Relaxed crystal structures

MnTi2O4 (P41), relaxed in r2SCAN+U+rVV10:
{"group": "P4_1", "cell": {"a": 6.121, "c": 8.591}, "sites": [["Mn", "4a", 0.2433, 0.2483, 0], ["Ti", "4a", 0.0019, 0.2566, 0.6225], ["Ti", "4a", 0.2575, 0.4977, 0.3784], ["O", "4a", 0.019, 0.2475, 0.3928], ["O", "4a", 0.0294, 0.7401, 0.3587], ["O", "4a", 0.2497, 0.4844, 0.6173], ["O", "4a", 0.2593, 0.5244, 0.1328]]}

CrTiO3 (Cc), relaxed in r2SCAN+U+rVV10:
{"group": "Cc", "cell": {"a": 8.749, "b": 5.075, "c": 5.391, "beta": 121.94}, "sites": [["Cr", "4a", 0, 0.2454, 0], ["Ti", "4a", 0.1948, 0.2473, 0.5968], ["O", "4a", 0.089, 0.4401, 0.7809], ["O", "4a", 0.252, 0.1113, 0.2943], ["O", "4a", 0.4453, 0.4118, 0.7847]]}

Mn4Ti7O16 (P-1), relaxed in r2SCAN+U+rVV10:
{"group": "P-1", "cell": {"a": 6.08, "b": 6.073, "c": 8.536, "alpha": 88.69, "beta": 90.25, "gamma": 90.15}, "sites": [["Mn", "2i", -0.0002, 0.2507, 0.379], ["Mn", "2i", 0.4988, 0.2606, 0.126], ["Ti", "1c", 0, 0.5, 0], ["Ti", "2i", 0.2372, 0.7636, 0.2318], ["Ti", "2i", 0.7558, 0.7596, 0.2394], ["Ti", "1f", 0.5, 0, 0.5], ["Ti", "1h", 0.5, 0.5, 0.5], ["O", "2i", 0.0123, 0.9642, 0.2728], ["O", "2i", 0.0138, 0.5281, 0.2453], ["O", "2i", 0.2804, 0.2617, 0.5144], ["O", "2i", 0.7127, 0.2555, 0.5057], ["O", "2i", 0.2414, 0.2871, 0.9785], ["O", "2i", 0.7572, 0.2569, 0.9798], ["O", "2i", 0.4877, 0.976, 0.2588], ["O", "2i", 0.4873, 0.5283, 0.2714]]}

FeTiO3 (Cc), relaxed in r2SCAN+U+rVV10:
{"group": "Cc", "cell": {"a": 8.839, "b": 5.147, "c": 5.426, "beta": 122.28}, "sites": [["Fe", "4a", 0, 0.2462, 0], ["Ti", "4a", 0.2088, 0.2451, 0.6403], ["O", "4a", 0.124, 0.4373, 0.8345], ["O", "4a", 0.2506, 0.069, 0.3328], ["O", "4a", 0.444, 0.3698, 0.8196]]}

FeTiO3 (P1), relaxed in r2SCAN+U+rVV10:
{"group": "P1", "cell": {"a": 7.487, "b": 7.504, "c": 7.568, "alpha": 85.42, "beta": 85.31, "gamma": 85.66}, "sites": [["Fe", "1a", 0, 0, 0], ["Fe", "1a", 0.0005, 0.0028, 0.5174], ["Fe", "1a", 0.0016, 0.5136, 0.0102], ["Fe", "1a", 0.218, 0.7099, 0.7266], ["Fe", "1a", 0.499, 0.5002, 0.5122], ["Fe", "1a", 0.5097, 0.0053, 0.0075], ["Fe", "1a", 0.7093, 0.2233, 0.7241], ["Fe", "1a", 0.7145, 0.7173, 0.2284], ["Ti", "1a", 0.0075, 0.5119, 0.5138], ["Ti", "1a", 0.206, 0.2064, 0.736], ["Ti", "1a", 0.2069, 0.7272, 0.222], ["Ti", "1a", 0.2126, 0.2154, 0.2224], ["Ti", "1a", 0.5028, 0.0092, 0.5219], ["Ti", "1a", 0.5119, 0.5092, 0.0182], ["Ti", "1a", 0.7107, 0.7127, 0.7183], ["Ti", "1a", 0.7215, 0.2117, 0.2171], ["O", "1a", 0.1116, 0.755, 0.984], ["O", "1a", 0.1134, 0.4422, 0.7548], ["O", "1a", 0.1136, 0.2799, 0.447], ["O", "1a", 0.1235, 0.9592, 0.2762], ["O", "1a", 0.2471, 0.62, 0.4515], ["O", "1a", 0.2638, 0.1259, 0.9666], ["O", "1a", 0.2733, 0.9689, 0.6222], ["O", "1a", 0.2746, 0.4459, 0.1249], ["O", "1a", 0.4414, 0.1202, 0.2865], ["O", "1a", 0.4408, 0.256, 0.624], ["O", "1a", 0.4438, 0.7501, 0.129], ["O", "1a", 0.463, 0.6029, 0.7867], ["O", "1a", 0.5936, 0.7745, 0.4797], ["O", "1a", 0.6108, 0.2803, 0.9707], ["O", "1a", 0.6165, 0.4464, 0.2563], ["O", "1a", 0.6163, 0.9485, 0.7533], ["O", "1a", 0.7445, 0.9769, 0.1211], ["O", "1a", 0.7447, 0.1223, 0.4513], ["O", "1a", 0.7464, 0.6222, 0.9522], ["O", "1a", 0.7726, 0.474, 0.6057], ["O", "1a", 0.9493, 0.7484, 0.63], ["O", "1a", 0.9568, 0.2629, 0.1277], ["O", "1a", 0.9611, 0.6157, 0.2857], ["O", "1a", 0.9673, 0.1171, 0.7504]]}

Fe7Ti9O24 (P1), relaxed in r2SCAN+U+rVV10:
{"group": "P1", "cell": {"a": 7.488, "b": 7.52, "c": 7.561, "alpha": 85.35, "beta": 85.05, "gamma": 85.36}, "sites": [["Fe", "1a", 0, 0, 0], ["Fe", "1a", 0.0005, 0.505, 0.5011], ["Fe", "1a", 0.207, 0.215, 0.7106], ["Fe", "1a", 0.2108, 0.7126, 0.207], ["Fe", "1a", 0.5018, 0.0067, 0.4979], ["Fe", "1a", 0.7115, 0.7189, 0.7059], ["Fe", "1a", 0.7145, 0.2169, 0.2088], ["Ti", "1a", 0.0021, 0.0063, 0.5028], ["Ti", "1a", 0.0021, 0.5102, 0.9987], ["Ti", "1a", 0.2073, 0.2072, 0.2114], ["Ti", "1a", 0.2113, 0.712, 0.7026], ["Ti", "1a", 0.4974, 0.5086, 0.506], ["Ti", "1a", 0.4997, 0.508, 0.0057], ["Ti", "1a", 0.5013, 0.0081, 0.9977], ["Ti", "1a", 0.7103, 0.7146, 0.2123], ["Ti", "1a", 0.7109, 0.2151, 0.7044], ["O", "1a", 0.1007, 0.9672, 0.2706], ["O", "1a", 0.1041, 0.4635, 0.7691], ["O", "1a", 0.1107, 0.7424, 0.9524], ["O", "1a", 0.1131, 0.251, 0.4387], ["O", "1a", 0.2453, 0.9527, 0.6116], ["O", "1a", 0.2598, 0.44, 0.1028], ["O", "1a", 0.2625, 0.6024, 0.4541], ["O", "1a", 0.2636, 0.0955, 0.9658], ["O", "1a", 0.4472, 0.1184, 0.2407], ["O", "1a", 0.4597, 0.612, 0.7522], ["O", "1a", 0.4631, 0.2735, 0.594], ["O", "1a", 0.4673, 0.7698, 0.09], ["O", "1a", 0.595, 0.4742, 0.2644], ["O", "1a", 0.5984, 0.9737, 0.7678], ["O", "1a", 0.6038, 0.2596, 0.9372], ["O", "1a", 0.6048, 0.7585, 0.439], ["O", "1a", 0.75, 0.946, 0.1065], ["O", "1a", 0.753, 0.4455, 0.6018], ["O", "1a", 0.7626, 0.5957, 0.9638], ["O", "1a", 0.7691, 0.106, 0.4635], ["O", "1a", 0.9397, 0.1175, 0.7478], ["O", "1a", 0.9397, 0.6145, 0.2462], ["O", "1a", 0.9556, 0.7771, 0.6013], ["O", "1a", 0.9632, 0.2755, 0.1022]]}
